Relaxed point defects in Fe3Co2Al3 (R3m)

Each is one defect in a periodic cell, named by the atoms that it adds and removes. Nearby atoms may have rearranged, and its site needn't be the most stable one. Unless it was free, the lattice is the bulk crystal's, which may come from another functional.

One Fe vacancy (Al24Co16Fe23, net moment 0.1 μB), relaxed in r2SCAN:
63
Lattice="4.0074 -6.9411 0 -12.0223 6.9411 0 -20.0372 11.5685 -13.2885" pbc="T T T"
Al -22.003 10.434 -12.536
Al -28.052 13.838 -12.536
Al -24.045 13.882 -12.511
Al -30.094 17.375 -12.536
Co -20.037 9.233 -11.602
Co -26.029 12.736 -11.602
Co -22.06 12.736 -11.602
Co -28.052 16.196 -11.627
Fe -18.029 8.101 -10.871
Fe -24.045 11.563 -10.871
Fe -20.037 11.568 -10.938
Fe -26.053 15.042 -10.871
Fe -16.03 6.927 -10.03
Fe -22.029 10.419 -10.03
Fe -18.046 10.419 -10.03
Fe -24.045 13.882 -10.001
Al -14.027 5.783 -9.155
Al -20.037 9.256 -9.155
Al -16.03 9.255 -9.156
Al -22.04 12.725 -9.155
Co -12.022 4.63 -8.375
Co -18.036 8.097 -8.375
Co -14.024 8.097 -8.375
Co -20.037 11.568 -8.392
Al -10.023 3.468 -7.464
Al -16.03 6.946 -7.464
Al -18.029 10.409 -7.464
Al -12.022 6.941 -7.449
Fe -14.027 5.783 -6.671
Fe -20.037 9.256 -6.671
Fe -16.03 9.255 -6.657
Fe -22.04 12.725 -6.671
Al -12.022 4.626 -5.854
Al -18.032 8.099 -5.854
Al -14.027 8.099 -5.854
Al -20.037 11.568 -5.877
Co -10.021 3.469 -4.987
Co -16.03 6.944 -4.987
Co -12.022 6.941 -4.974
Co -18.031 10.41 -4.987
Fe -8.015 2.313 -4.239
Fe -14.026 5.784 -4.239
Fe -10.019 5.784 -4.239
Fe -16.03 9.255 -4.198
Fe -8.015 4.627 -3.379
Fe -6.025 1.149 -3.339
Fe -12.022 4.643 -3.339
Fe -14.012 8.09 -3.339
Al -4.007 0.013 -2.525
Al -10.03 3.464 -2.525
Al -6 3.464 -2.525
Al -12.022 6.941 -2.48
Co -2.032 -1.173 -1.767
Co -8.015 2.346 -1.767
Co -9.991 5.768 -1.767
Co -4.007 2.314 -1.715
Al 0 -2.261 -0.798
Al -6.057 1.131 -0.798
Al -1.958 1.131 -0.798
Al -8.015 4.627 -0.805
Fe -4.007 0.001 -0.031
Fe -10.019 3.47 -0.031
Fe -6.01 3.47 -0.031

One Co vacancy (Al24Co15Fe24, net moment 2.2 μB), relaxed in r2SCAN:
63
Lattice="4.0074 -6.9411 0 -12.0223 6.9411 0 -20.0372 11.5685 -13.2885" pbc="T T T"
Fe -20.037 11.568 -13.276
Al -22.049 10.407 -12.523
Al -28.052 13.891 -12.523
Al -24.045 13.882 -12.505
Al -30.048 17.348 -12.523
Co -20.037 9.265 -11.619
Co -26.058 12.72 -11.619
Co -22.032 12.72 -11.619
Co -28.052 16.196 -11.638
Fe -18.041 8.093 -10.894
Fe -24.045 11.578 -10.894
Fe -26.041 15.035 -10.894
Fe -20.037 11.568 -10.755
Fe -16.03 6.996 -10.05
Fe -22.089 10.384 -10.05
Fe -17.986 10.384 -10.05
Fe -24.045 13.882 -9.986
Al -14.097 5.743 -9.166
Al -20.037 9.337 -9.166
Al -21.97 12.684 -9.166
Al -16.03 9.255 -9.134
Co -12.022 4.635 -8.395
Co -18.04 8.094 -8.395
Co -14.019 8.094 -8.395
Al -10.024 3.467 -7.486
Al -16.03 6.947 -7.486
Al -12.022 6.941 -7.456
Al -18.028 10.409 -7.486
Fe -14.023 5.786 -6.663
Fe -20.037 9.251 -6.663
Fe -16.03 9.255 -6.659
Fe -22.044 12.727 -6.663
Al -12.022 4.623 -5.86
Al -18.029 8.1 -5.86
Al -14.03 8.1 -5.86
Al -20.037 11.568 -5.841
Co -10.015 3.472 -4.993
Co -16.03 6.937 -4.993
Co -12.022 6.941 -4.962
Co -18.037 10.414 -4.993
Fe -8.015 2.313 -4.231
Fe -14.025 5.785 -4.231
Fe -10.02 5.785 -4.231
Fe -16.03 9.255 -4.227
Fe -6.01 1.158 -3.358
Fe -12.022 4.626 -3.358
Fe -8.015 4.627 -3.363
Fe -14.027 8.099 -3.358
Al -4.007 -0.004 -2.525
Al -10.015 3.473 -2.525
Al -6.015 3.473 -2.525
Al -12.022 6.941 -2.495
Co -2.003 -1.157 -1.747
Co -8.015 2.313 -1.747
Co -4.007 2.314 -1.739
Co -10.019 5.785 -1.747
Al 0 -2.299 -0.813
Al -6.024 1.15 -0.813
Al -1.991 1.15 -0.813
Al -8.015 4.627 -0.825
Fe -4.007 0.004 -0.043
Fe -10.022 3.469 -0.043
Fe -6.008 3.469 -0.043

One Al vacancy (Al23Co16Fe24, net moment 7.2 μB), relaxed in r2SCAN:
63
Lattice="4.0074 -6.9411 0 -12.0223 6.9411 0 -20.0372 11.5685 -13.2885" pbc="T T T"
Al -22.043 10.409 -12.492
Al -28.051 13.886 -12.492
Al -24.045 13.883 -12.491
Al -30.051 17.35 -12.513
Co -20.038 9.255 -11.624
Co -26.049 12.726 -11.624
Co -22.042 12.726 -11.612
Co -28.052 16.196 -11.64
Fe -18.034 8.1 -10.876
Fe -24.046 11.568 -10.876
Fe -20.037 11.569 -10.888
Fe -26.05 15.04 -10.84
Fe -16.045 6.932 -9.981
Fe -22.04 10.43 -9.981
Fe -18.041 10.416 -10.015
Fe -24.035 13.877 -9.975
Al -14.031 5.804 -9.169
Al -20.056 9.25 -9.169
Al -16.022 9.251 -9.184
Al -22.045 12.728 -9.126
Co -12.057 4.617 -8.402
Co -18.042 8.133 -8.402
Co -20.006 11.551 -8.376
Co -14.035 8.103 -8.336
Al -18.024 10.407 -7.457
Al -10.035 3.58 -7.436
Al -16.133 6.901 -7.436
Al -11.952 6.901 -7.444
Fe -16.034 9.258 -6.69
Fe -8.031 2.323 -6.639
Fe -14.042 5.794 -6.639
Al -11.962 4.631 -5.879
Al -18.006 8.044 -5.879
Fe -20.08 11.594 -5.881
Al -14.079 8.129 -5.847
Co -9.987 3.477 -4.956
Co -16.019 6.911 -4.956
Co -12.057 6.961 -4.968
Co -18.058 10.426 -4.999
Fe -10.055 5.806 -4.274
Fe -8.002 2.306 -4.197
Fe -14.012 5.778 -4.197
Fe -16.036 9.259 -4.229
Fe -6.008 1.139 -3.377
Fe -12.005 4.634 -3.377
Fe -8.013 4.627 -3.44
Fe -14.033 8.102 -3.345
Al -4.01 -0.003 -2.5
Al -10.017 3.474 -2.5
Al -5.988 3.458 -2.503
Al -12.029 6.945 -2.499
Co -1.996 -1.156 -1.714
Co -8.012 2.307 -1.714
Co -3.999 2.309 -1.715
Co -10.029 5.79 -1.738
Al -8.009 4.625 -0.862
Al -0.001 -2.321 -0.812
Al -6.005 1.162 -0.812
Al -2.003 1.157 -0.796
Fe -4.007 -0.007 -0.021
Fe -10.012 3.474 -0.021
Fe -6.015 3.473 -0.007
Fe -12.019 6.939 -0.016
